Relaxed structures from a DFT study of a 4-layer stack of H-MoTe2 in AbA BcB CbC BaB stacking; sites lettered from the bottom, anions in capitals

They can include metastable forms, forms that only their symmetry keeps from distorting, and reference structures, such as a clean host or a free molecule. Many lattices were held, and may come from another functional.

A free-standing sheet (4 Mo and 8 Te atoms), relaxed in r2SCAN+rVV10:
12
Lattice="3.0624 -1.7681 0 3.0624 1.7681 0 0 0 38" pbc="T T F"
Te 0 0 6.476
Mo 2.042 0 8.273
Te 0 0 10.073
Te 2.042 0 13.64
Mo 4.083 0 15.438
Te 2.042 0 17.238
Te 4.083 0 20.761
Mo 2.042 0 22.56
Te 4.083 0 24.359
Te 2.042 0 27.929
Mo 0 0 29.728
Te 2.042 0 31.526

A free-standing sheet (4 Mo and 8 Te atoms), relaxed in rev-vdW-DF2:
12
Lattice="3.0509 -1.7614 0 3.0509 1.7614 0 0 0 39" pbc="T T F"
Te 0 0 7.085
Mo 2.034 0 8.899
Te 0 0 10.719
Te 2.034 0 14.16
Mo 4.068 0 15.976
Te 2.034 0 17.797
Te 4.068 0 21.202
Mo 2.034 0 23.021
Te 4.068 0 24.839
Te 2.034 0 28.284
Mo 0 0 30.101
Te 2.034 0 31.917

A free-standing sheet (4 Mo and 8 Te atoms), relaxed in optB86b-vdW:
12
Lattice="3.047 -1.7592 0 3.047 1.7592 0 0 0 39" pbc="T T F"
Te 0 0 7.071
Mo 2.031 0 8.886
Te 0 0 10.706
Te 2.031 0 14.156
Mo 4.063 0 15.973
Te 2.031 0 17.794
Te 4.063 0 21.205
Mo 2.031 0 23.024
Te 4.063 0 24.844
Te 2.031 0 28.296
Mo 0 0 30.114
Te 2.031 0 31.931

A free-standing sheet (4 Mo and 8 Te atoms), relaxed in LDA:
12
Lattice="3.0005 -1.7324 0 3.0005 1.7324 0 0 0 39" pbc="T T F"
Te 0 0 7.307
Mo 2 0 9.106
Te 0 0 10.911
Te 2 0 14.247
Mo 4.001 0 16.048
Te 2 0 17.854
Te 4.001 0 21.145
Mo 2 0 22.949
Te 4.001 0 24.753
Te 2 0 28.092
Mo 0 0 29.894
Te 2 0 31.695
